Relaxed structures: TiVCSi

A uniaxial stress strained TiVCSi along [0001]. Positive strain is tensile. The atoms and the rest of the lattice relaxed, so that the only stress is the imposed one.

TiVCSi (P-3m1), relaxed in PBEsol (our DFT code):
{"group": "P-3m1", "cell": {"a": 2.971, "c": 12.331}, "sites": [["C", "1a", 0, 0, 0], ["C", "1b", 0, 0, 0.5], ["Si", "2d", "1/3", "2/3", 0.7401], ["Ti", "2d", "1/3", "2/3", 0.0959], ["V", "2d", "1/3", "2/3", 0.4127]]}

TiVCSi (P-3m1), relaxed in AM05 (VASP):
{"group": "P-3m1", "cell": {"a": 2.965, "c": 12.348}, "sites": [["C", "1a", 0, 0, 0], ["C", "1b", 0, 0, 0.5], ["Si", "2d", "1/3", "2/3", 0.7402], ["Ti", "2d", "1/3", "2/3", 0.096], ["V", "2d", "1/3", "2/3", 0.4125]]}

TiVCSi (P-3m1), relaxed in r2SCAN+rVV10 (our DFT code):
{"group": "P-3m1", "cell": {"a": 2.99, "c": 12.337}, "sites": [["C", "1a", 0, 0, 0], ["C", "1b", 0, 0, 0.5], ["Si", "2d", "1/3", "2/3", 0.7398], ["Ti", "2d", "1/3", "2/3", 0.0964], ["V", "2d", "1/3", "2/3", 0.4122]]}

TiVCSi (P-3m1), relaxed in HSE06 (our DFT code):
{"group": "P-3m1", "cell": {"a": 2.978, "c": 12.266}, "sites": [["C", "1a", 0, 0, 0], ["C", "1b", 0, 0, 0.5], ["Si", "2d", "1/3", "2/3", 0.7389], ["Ti", "2d", "1/3", "2/3", 0.0963], ["V", "2d", "1/3", "2/3", 0.4127]]}

TiVCSi (P-3m1), relaxed in HSE12s (our DFT code):
{"group": "P-3m1", "cell": {"a": 2.973, "c": 12.217}, "sites": [["C", "1a", 0, 0, 0], ["C", "1b", 0, 0, 0.5], ["Si", "2d", "1/3", "2/3", 0.7385], ["Ti", "2d", "1/3", "2/3", 0.0965], ["V", "2d", "1/3", "2/3", 0.4129]]}

TiVCSi (P-3m1), -0.8% uniaxial strain along [0001], relaxed in r2SCAN (our DFT code):
{"group": "P-3m1", "cell": {"a": 3.004, "c": 12.251}, "sites": [["C", "1a", 0, 0, 0], ["C", "1b", 0, 0, 0.5], ["Si", "2d", "1/3", "2/3", 0.7397], ["Ti", "2d", "1/3", "2/3", 0.0966], ["V", "2d", "1/3", "2/3", 0.4122]]}

TiVCSi (P-3m1), -0.8% uniaxial strain along [0001], relaxed in PBEsol (our DFT code):
{"group": "P-3m1", "cell": {"a": 2.978, "c": 12.233}, "sites": [["C", "1a", 0, 0, 0], ["C", "1b", 0, 0, 0.5], ["Si", "2d", "1/3", "2/3", 0.7401], ["Ti", "2d", "1/3", "2/3", 0.0962], ["V", "2d", "1/3", "2/3", 0.4126]]}

TiVCSi (P-3m1), -0.8% uniaxial strain along [0001], relaxed in AM05 (VASP):
{"group": "P-3m1", "cell": {"a": 2.973, "c": 12.249}, "sites": [["C", "1a", 0, 0, 0], ["C", "1b", 0, 0, 0.5], ["Si", "2d", "1/3", "2/3", 0.7402], ["Ti", "2d", "1/3", "2/3", 0.0963], ["V", "2d", "1/3", "2/3", 0.4124]]}

TiVCSi (P-3m1), -0.8% uniaxial strain along [0001], relaxed in r2SCAN+rVV10 (our DFT code):
{"group": "P-3m1", "cell": {"a": 2.997, "c": 12.238}, "sites": [["C", "1a", 0, 0, 0], ["C", "1b", 0, 0, 0.5], ["Si", "2d", "1/3", "2/3", 0.7397], ["Ti", "2d", "1/3", "2/3", 0.0967], ["V", "2d", "1/3", "2/3", 0.4121]]}

TiVCSi (P-3m1), -0.8% uniaxial strain along [0001], relaxed in HSE06 (our DFT code):
{"group": "P-3m1", "cell": {"a": 2.985, "c": 12.168}, "sites": [["C", "1a", 0, 0, 0], ["C", "1b", 0, 0, 0.5], ["Si", "2d", "1/3", "2/3", 0.739], ["Ti", "2d", "1/3", "2/3", 0.0966], ["V", "2d", "1/3", "2/3", 0.4125]]}

TiVCSi (P-3m1), -0.8% uniaxial strain along [0001], relaxed in HSE12s (our DFT code):
{"group": "P-3m1", "cell": {"a": 2.981, "c": 12.119}, "sites": [["C", "1a", 0, 0, 0], ["C", "1b", 0, 0, 0.5], ["Si", "2d", "1/3", "2/3", 0.7385], ["Ti", "2d", "1/3", "2/3", 0.0968], ["V", "2d", "1/3", "2/3", 0.4128]]}

TiVCSi (P-3m1), -1.6% uniaxial strain along [0001], relaxed in r2SCAN (our DFT code):
{"group": "P-3m1", "cell": {"a": 3.011, "c": 12.152}, "sites": [["C", "1a", 0, 0, 0], ["C", "1b", 0, 0, 0.5], ["Si", "2d", "1/3", "2/3", 0.7397], ["Ti", "2d", "1/3", "2/3", 0.0969], ["V", "2d", "1/3", "2/3", 0.4121]]}

TiVCSi (P-3m1), -1.6% uniaxial strain along [0001], relaxed in PBEsol (our DFT code):
{"group": "P-3m1", "cell": {"a": 2.986, "c": 12.134}, "sites": [["C", "1a", 0, 0, 0], ["C", "1b", 0, 0, 0.5], ["Si", "2d", "1/3", "2/3", 0.7402], ["Ti", "2d", "1/3", "2/3", 0.0965], ["V", "2d", "1/3", "2/3", 0.4124]]}

TiVCSi (P-3m1), -1.6% uniaxial strain along [0001], relaxed in AM05 (VASP):
{"group": "P-3m1", "cell": {"a": 2.98, "c": 12.15}, "sites": [["C", "1a", 0, 0, 0], ["C", "1b", 0, 0, 0.5], ["Si", "2d", "1/3", "2/3", 0.7403], ["Ti", "2d", "1/3", "2/3", 0.0965], ["V", "2d", "1/3", "2/3", 0.4123]]}

TiVCSi (P-3m1), -1.6% uniaxial strain along [0001], relaxed in r2SCAN+rVV10 (our DFT code):
{"group": "P-3m1", "cell": {"a": 3.005, "c": 12.139}, "sites": [["C", "1a", 0, 0, 0], ["C", "1b", 0, 0, 0.5], ["Si", "2d", "1/3", "2/3", 0.7397], ["Ti", "2d", "1/3", "2/3", 0.097], ["V", "2d", "1/3", "2/3", 0.4119]]}

TiVCSi (P-3m1), -1.6% uniaxial strain along [0001], relaxed in HSE06 (our DFT code):
{"group": "P-3m1", "cell": {"a": 2.992, "c": 12.07}, "sites": [["C", "1a", 0, 0, 0], ["C", "1b", 0, 0, 0.5], ["Si", "2d", "1/3", "2/3", 0.7389], ["Ti", "2d", "1/3", "2/3", 0.0969], ["V", "2d", "1/3", "2/3", 0.4124]]}

TiVCSi (P-3m1), -1.6% uniaxial strain along [0001], relaxed in HSE12s (our DFT code):
{"group": "P-3m1", "cell": {"a": 2.989, "c": 12.021}, "sites": [["C", "1a", 0, 0, 0], ["C", "1b", 0, 0, 0.5], ["Si", "2d", "1/3", "2/3", 0.7383], ["Ti", "2d", "1/3", "2/3", 0.0972], ["V", "2d", "1/3", "2/3", 0.4127]]}

TiVCSi (P-3m1), -2.4% uniaxial strain along [0001], relaxed in r2SCAN (our DFT code):
{"group": "P-3m1", "cell": {"a": 3.019, "c": 12.053}, "sites": [["C", "1a", 0, 0, 0], ["C", "1b", 0, 0, 0.5], ["Si", "2d", "1/3", "2/3", 0.7397], ["Ti", "2d", "1/3", "2/3", 0.0972], ["V", "2d", "1/3", "2/3", 0.412]]}

TiVCSi (P-3m1), -2.4% uniaxial strain along [0001], relaxed in PBEsol (our DFT code):
{"group": "P-3m1", "cell": {"a": 2.993, "c": 12.035}, "sites": [["C", "1a", 0, 0, 0], ["C", "1b", 0, 0, 0.5], ["Si", "2d", "1/3", "2/3", 0.7402], ["Ti", "2d", "1/3", "2/3", 0.0968], ["V", "2d", "1/3", "2/3", 0.4123]]}

TiVCSi (P-3m1), -2.4% uniaxial strain along [0001], relaxed in AM05 (VASP):
{"group": "P-3m1", "cell": {"a": 2.988, "c": 12.051}, "sites": [["C", "1a", 0, 0, 0], ["C", "1b", 0, 0, 0.5], ["Si", "2d", "1/3", "2/3", 0.7403], ["Ti", "2d", "1/3", "2/3", 0.0968], ["V", "2d", "1/3", "2/3", 0.4121]]}

TiVCSi (P-3m1), -2.4% uniaxial strain along [0001], relaxed in r2SCAN+rVV10 (our DFT code):
{"group": "P-3m1", "cell": {"a": 3.013, "c": 12.04}, "sites": [["C", "1a", 0, 0, 0], ["C", "1b", 0, 0, 0.5], ["Si", "2d", "1/3", "2/3", 0.7397], ["Ti", "2d", "1/3", "2/3", 0.0973], ["V", "2d", "1/3", "2/3", 0.4118]]}

TiVCSi (P-3m1), -2.4% uniaxial strain along [0001], relaxed in HSE06 (our DFT code):
{"group": "P-3m1", "cell": {"a": 3.001, "c": 11.971}, "sites": [["C", "1a", 0, 0, 0], ["C", "1b", 0, 0, 0.5], ["Si", "2d", "1/3", "2/3", 0.7388], ["Ti", "2d", "1/3", "2/3", 0.0972], ["V", "2d", "1/3", "2/3", 0.4124]]}

TiVCSi (P-3m1), -2.4% uniaxial strain along [0001], relaxed in HSE12s (our DFT code):
{"group": "P-3m1", "cell": {"a": 2.997, "c": 11.923}, "sites": [["C", "1a", 0, 0, 0], ["C", "1b", 0, 0, 0.5], ["Si", "2d", "1/3", "2/3", 0.7383], ["Ti", "2d", "1/3", "2/3", 0.0975], ["V", "2d", "1/3", "2/3", 0.4126]]}

TiVCSi (P-3m1), -2.4% uniaxial strain along [0001], other dimensions held, relaxed in r2SCAN (our DFT code):
{"group": "P-3m1", "cell": {"a": 2.997, "c": 12.053}, "sites": [["C", "1a", 0, 0, 0], ["C", "1b", 0, 0, 0.5], ["Si", "2d", "1/3", "2/3", 0.7398], ["Ti", "2d", "1/3", "2/3", 0.0973], ["V", "2d", "1/3", "2/3", 0.4116]]}

TiVCSi (P-3m1), -2.4% uniaxial strain along [0001], other dimensions held, relaxed in PBEsol (our DFT code):
{"group": "P-3m1", "cell": {"a": 2.971, "c": 12.035}, "sites": [["C", "1a", 0, 0, 0], ["C", "1b", 0, 0, 0.5], ["Si", "2d", "1/3", "2/3", 0.7403], ["Ti", "2d", "1/3", "2/3", 0.0969], ["V", "2d", "1/3", "2/3", 0.4119]]}

TiVCSi (P-3m1), -2.4% uniaxial strain along [0001], other dimensions held, relaxed in AM05 (VASP):
{"group": "P-3m1", "cell": {"a": 2.965, "c": 12.051}, "sites": [["C", "1a", 0, 0, 0], ["C", "1b", 0, 0, 0.5], ["Si", "2d", "1/3", "2/3", 0.7404], ["Ti", "2d", "1/3", "2/3", 0.097], ["V", "2d", "1/3", "2/3", 0.4118]]}

TiVCSi (P-3m1), -2.4% uniaxial strain along [0001], other dimensions held, relaxed in r2SCAN+rVV10 (our DFT code):
{"group": "P-3m1", "cell": {"a": 2.99, "c": 12.04}, "sites": [["C", "1a", 0, 0, 0], ["C", "1b", 0, 0, 0.5], ["Si", "2d", "1/3", "2/3", 0.7399], ["Ti", "2d", "1/3", "2/3", 0.0974], ["V", "2d", "1/3", "2/3", 0.4115]]}

TiVCSi (P-3m1), -2.4% uniaxial strain along [0001], other dimensions held, relaxed in HSE06 (our DFT code):
{"group": "P-3m1", "cell": {"a": 2.978, "c": 11.971}, "sites": [["C", "1a", 0, 0, 0], ["C", "1b", 0, 0, 0.5], ["Si", "2d", "1/3", "2/3", 0.7391], ["Ti", "2d", "1/3", "2/3", 0.0974], ["V", "2d", "1/3", "2/3", 0.4119]]}

TiVCSi (P-3m1), -2.4% uniaxial strain along [0001], other dimensions held, relaxed in HSE12s (our DFT code):
{"group": "P-3m1", "cell": {"a": 2.973, "c": 11.923}, "sites": [["C", "1a", 0, 0, 0], ["C", "1b", 0, 0, 0.5], ["Si", "2d", "1/3", "2/3", 0.7386], ["Ti", "2d", "1/3", "2/3", 0.0976], ["V", "2d", "1/3", "2/3", 0.4122]]}
